Relaxed crystal structures

Sc2Si2O7 (P43212), relaxed in r2SCAN:
{"group": "P4_32_12", "cell": {"a": 6.365, "c": 11.623}, "sites": [["Sc", "8b", 0.1273, 0.3558, 0.3842], ["Si", "8b", 0.1003, 0.1505, 0.8691], ["O", "4a", 0.1852, 0.1852, 0], ["O", "8b", 0.0366, 0.072, 0.6286], ["O", "8b", 0.0573, 0.6624, 0.3217], ["O", "8b", 0.1399, 0.3167, 0.2045]]}

Al2Si2O7 (P-31m), relaxed in r2SCAN:
{"group": "P-31m", "cell": {"a": 4.699, "c": 6.42}, "sites": [["Al", "2c", "1/3", "2/3", 0], ["Si", "2e", 0, 0, 0.2513], ["O", "1b", 0, 0, 0.5], ["O", "6k", 0.3295, 0, 0.163]]}

Al2Si2O7 (P43212), relaxed in r2SCAN:
{"group": "P4_32_12", "cell": {"a": 6.188, "c": 10.69}, "sites": [["Al", "8b", 0.103, 0.3777, 0.3833], ["Si", "8b", 0.0948, 0.1392, 0.8594], ["O", "4a", 0.1821, 0.1821, 0], ["O", "8b", 0.0517, 0.0841, 0.632], ["O", "8b", 0.0475, 0.654, 0.3098], ["O", "8b", 0.133, 0.3302, 0.2101]]}

Sc2Si2O7 (P-1), relaxed in r2SCAN:
{"group": "P-1", "cell": {"a": 6.319, "b": 6.401, "c": 11.968, "alpha": 92.06, "beta": 86.05, "gamma": 85.7}, "sites": [["Sc", "2i", 0.9741, 0.3558, 0.115], ["Sc", "2i", 0.8768, 0.0913, 0.3377], ["Sc", "2i", 0.357, 0.8091, 0.362], ["Sc", "2i", 0.6729, 0.8472, 0.1264], ["Si", "2i", 0.1676, 0.8662, 0.1061], ["Si", "2i", 0.491, 0.3636, 0.185], ["Si", "2i", 0.3834, 0.2854, 0.4122], ["Si", "2i", 0.1428, 0.3747, 0.6341], ["O", "2i", 0.6654, 0.5046, 0.1251], ["O", "2i", 0.6069, 0.1441, 0.2237], ["O", "2i", 0.287, 0.3403, 0.1163], ["O", "2i", 0.4153, 0.4655, 0.3176], ["O", "2i", 0.605, 0.1781, 0.4555], ["O", "2i", 0.2257, 0.1122, 0.3763], ["O", "2i", 0.2627, 0.4295, 0.5157], ["O", "2i", 0.3045, 0.206, 0.6934], ["O", "2i", 0.9593, 0.2178, 0.6128], ["O", "2i", 0.0747, 0.5919, 0.7032], ["O", "2i", 0.2747, 0.9467, 0.9931], ["O", "2i", 0.3526, 0.8002, 0.1874], ["O", "2i", -0.0037, 0.0371, 0.1747], ["O", "2i", 1.0058, 0.686, 0.0709]]}

Lu2Si2O7 (P-1), relaxed in r2SCAN:
{"group": "P-1", "cell": {"a": 6.533, "b": 6.555, "c": 11.895, "alpha": 94.21, "beta": 88.2, "gamma": 87.52}, "sites": [["Lu", "2i", 0.9542, 0.3269, 0.114], ["Lu", "2i", 0.8823, 0.0885, 0.3553], ["Lu", "2i", 0.3678, 0.787, 0.3645], ["Lu", "2i", 0.676, 0.8251, 0.111], ["Si", "2i", 0.1572, 0.8515, 0.1137], ["Si", "2i", 0.4882, 0.3345, 0.1743], ["Si", "2i", 0.3781, 0.2779, 0.4064], ["Si", "2i", 0.1426, 0.3769, 0.6238], ["O", "2i", 0.6503, 0.4858, 0.1239], ["O", "2i", 0.6118, 0.1328, 0.2145], ["O", "2i", 0.3, 0.2953, 0.0924], ["O", "2i", 0.4012, 0.4383, 0.3059], ["O", "2i", 0.5891, 0.1756, 0.4499], ["O", "2i", 0.2262, 0.0982, 0.3775], ["O", "2i", 0.2798, 0.4297, 0.5119], ["O", "2i", 0.2907, 0.2181, 0.6895], ["O", "2i", 0.9604, 0.2282, 0.5844], ["O", "2i", 0.0732, 0.5897, 0.6932], ["O", "2i", 0.2281, 0.9183, 0.9917], ["O", "2i", 0.3534, 0.7885, 0.1832], ["O", "2i", 0.0035, 0.0174, 0.1858], ["O", "2i", 1.0012, 0.6655, 0.0822]]}

Si2O(BO3)2 (P321), relaxed in r2SCAN:
{"group": "P321", "cell": {"a": 7.989, "c": 9.188}, "sites": [["B", "6g", 0.3366, 0.009, 0.2441], ["Si", "2c", 0, 0, 0.3258], ["Si", "2d", "1/3", "2/3", 0.2225], ["Si", "2d", "1/3", "2/3", 0.8733], ["O", "1b", 0, 0, 0.5], ["O", "2d", "1/3", "2/3", 0.0476], ["O", "6g", 0.2179, 0.0833, 0.265], ["O", "6g", 0.2763, 0.8222, 0.2825], ["O", "6g", 0.515, 0.1187, 0.184]]}

Al2Si2O7 (P21/c), relaxed in r2SCAN0:
{"group": "P2_1/c", "cell": {"a": 6.107, "b": 7.76, "c": 8.702, "beta": 100.76}, "sites": [["Al", "4e", 0.1485, 0.1223, 0.4649], ["Al", "4e", 0.2998, 0.3909, 0.6805], ["Si", "4e", 0.3556, 0.7534, 0.536], ["Si", "4e", 0.1929, 0.0199, 0.8143], ["O", "4e", 0.6114, 0.1315, 0.1217], ["O", "4e", 0.4244, 0.1306, 0.397], ["O", "4e", 0.1704, 0.3629, 0.4651], ["O", "4e", 0.2569, 0.3553, 0.179], ["O", "4e", 0.6818, 0.3857, 0.3414], ["O", "4e", 0.0298, 0.0891, 0.2521], ["O", "4e", 0.8537, 0.3836, 0.0051]]}
